Relaxed structures: I4/mmm Ba4As2O(001) on P21/c La2SiO5(100)

2 cells of Ba4As2O(001) on 1 of La2SiO5(100), with [110] along [001]; the film is strained by +3.3% and −3.5% in the plane and +0.2% along its normal. The learned potential PET-MAD placed the film on the substrate, for up to three pairs of terminations. DFT then relaxed up to 6 Å on each side of the interface, with the rest of the substrate held and the rest of the film rigid, and the same atoms of each slab alone.

The interface (12 As, 24 Ba, 24 La, 66 O and 12 Si atoms), relaxed in r2SCAN+rVV10:
138
Lattice="7.0117 0 0 0 7.5015 0 0 0 64" pbc="T T F"
O 3.188 2.057 6.946
O 5.381 4.184 6.905
La 3.077 4.416 6.924
La 6.583 6.833 6.923
O 1.875 7.061 6.903
O 6.694 1.685 6.956
Si 2.995 0.573 7.535
Si 6.502 3.172 7.54
O 0.812 4.177 7.572
O 4.316 7.069 7.572
O 2.751 0.82 9.178
O 6.256 2.931 9.183
O 3.131 4.634 9.175
O 6.638 6.611 9.175
La 0.793 4.695 10.059
La 4.298 6.557 10.057
La 0.518 1.007 10.302
La 4.025 2.742 10.305
O 5.261 0.927 11.187
O 1.755 2.817 11.188
O 5.526 4.762 11.256
O 2.02 6.491 11.256
O 0.614 0.531 12.768
O 4.12 3.22 12.768
Si 5.333 4.335 12.819
Si 1.827 6.917 12.819
O 3.093 0.281 13.397
O 6.598 3.47 13.397
La 5.428 1.155 13.615
La 1.922 2.596 13.615
O 1.589 5.646 13.774
O 5.095 5.607 13.774
O 0.286 1.856 15.405
O 3.792 1.895 15.405
La 6.964 4.905 15.565
La 3.458 6.347 15.565
O 2.288 4.032 15.782
O 5.793 7.221 15.782
Si 0.047 0.585 16.36
Si 3.553 3.166 16.36
O 4.766 4.281 16.411
O 1.26 6.971 16.411
O 6.862 0.994 17.937
O 3.356 2.757 17.937
O 0.116 4.699 17.992
O 3.622 6.553 17.992
La 4.862 4.686 18.885
La 1.357 6.566 18.885
La 4.567 0.935 19.088
La 1.062 2.816 19.088
O 2.303 0.948 19.981
O 5.808 2.802 19.981
O 2.568 4.744 20.036
O 6.074 6.508 20.036
O 4.664 0.531 21.562
O 1.158 3.22 21.562
Si 2.371 4.335 21.613
Si 5.877 6.917 21.613
O 0.131 0.281 22.191
O 3.637 3.47 22.191
La 2.466 1.155 22.409
La 5.972 2.596 22.409
O 2.132 5.607 22.568
O 5.638 5.646 22.568
O 0.83 1.895 24.199
O 4.335 1.856 24.199
La 4.002 4.905 24.358
La 0.496 6.347 24.358
O 6.337 4.032 24.576
O 2.831 7.221 24.576
Si 4.097 0.585 25.154
Si 0.591 3.166 25.154
O 1.804 4.281 25.205
O 5.31 6.971 25.205
O 3.898 0.997 26.729
O 0.392 2.753 26.728
O 4.181 4.668 26.794
O 0.675 6.583 26.794
La 1.918 4.735 27.648
La 5.424 6.516 27.648
La 1.596 0.972 27.953
La 5.102 2.777 27.953
O 6.301 0.872 28.804
O 2.794 2.877 28.803
O 6.702 4.611 28.838
O 3.196 6.64 28.838
O 1.618 0.462 30.411
O 5.122 3.288 30.409
Si 6.426 4.298 30.429
Si 2.921 6.952 30.43
O 4.029 0.409 31.179
La 6.4 0.602 31.199
La 2.893 3.145 31.198
O 0.522 3.337 31.178
O 2.699 5.566 31.221
O 6.207 5.683 31.223
Ba 6.722 4.255 33.602
Ba 3.215 6.995 33.602
As 6.782 0.034 34.293
As 3.276 3.71 34.292
Ba 5.049 1.778 36.443
Ba 1.542 1.968 36.443
O 6.734 3.799 36.442
O 3.228 7.45 36.438
Ba 4.872 5.507 36.762
Ba 1.366 5.741 36.763
As 3.189 3.748 39.014
As 6.695 7.499 39.014
Ba 6.695 3.748 39.694
Ba 3.189 7.499 39.694
Ba 3.189 3.748 42.282
Ba 6.695 7.499 42.282
As 6.695 3.748 42.963
As 3.189 7.499 42.963
Ba 1.437 1.873 45.31
Ba 4.942 1.873 45.31
O 3.189 3.748 45.31
Ba 1.437 5.624 45.31
Ba 4.942 5.624 45.31
O 6.695 7.499 45.31
As 6.695 3.748 47.657
As 3.189 7.499 47.657
Ba 3.189 3.748 48.337
Ba 6.695 7.499 48.337
Ba 6.695 3.748 50.925
Ba 3.189 7.499 50.925
As 3.189 3.748 51.605
As 6.695 7.499 51.605
Ba 1.441 1.876 54.096
Ba 4.951 1.871 54.096
Ba 1.445 5.621 54.096
Ba 4.946 5.627 54.096
O 3.199 0.003 54.507
O 6.705 3.753 54.507
As 3.196 3.732 56.341
As 6.701 7.483 56.341
Ba 3.191 0.021 57.075
Ba 6.697 3.772 57.075

The strained slab of I4/mmm Ba4As2O(001) alone (12 As, 24 Ba and 6 O atoms), relaxed in r2SCAN+rVV10:
42
Lattice="7.0117 0 0 0 7.5015 0 0 0 38.4" pbc="T T F"
Ba 6.689 3.827 7.488
Ba 3.184 7.432 7.487
As 3.187 3.788 8.123
As 6.69 7.457 8.121
O 6.691 3.756 10.038
O 3.185 7.498 10.038
Ba 5.074 1.723 10.374
Ba 1.567 2.027 10.376
Ba 4.811 5.479 10.435
Ba 1.307 5.773 10.434
As 3.175 3.747 12.901
As 6.681 7.498 12.901
Ba 6.681 3.747 13.581
Ba 3.175 7.498 13.581
Ba 3.175 3.747 16.169
Ba 6.681 7.498 16.169
As 6.681 3.747 16.849
As 3.175 7.498 16.849
Ba 1.423 1.871 19.196
Ba 4.928 1.871 19.196
O 3.175 3.747 19.196
Ba 1.423 5.622 19.196
Ba 4.928 5.622 19.196
O 6.681 7.498 19.196
As 6.681 3.747 21.543
As 3.175 7.498 21.543
Ba 3.175 3.747 22.223
Ba 6.681 7.498 22.223
Ba 6.681 3.747 24.811
Ba 3.175 7.498 24.811
As 3.175 3.747 25.491
As 6.681 7.498 25.491
Ba 1.427 1.875 27.983
Ba 4.937 1.869 27.983
Ba 1.431 5.62 27.983
Ba 4.932 5.625 27.983
O 3.185 0.001 28.393
O 6.691 3.752 28.393
As 3.182 3.73 30.227
As 6.687 7.481 30.227
Ba 3.177 0.02 30.962
Ba 6.683 3.77 30.962
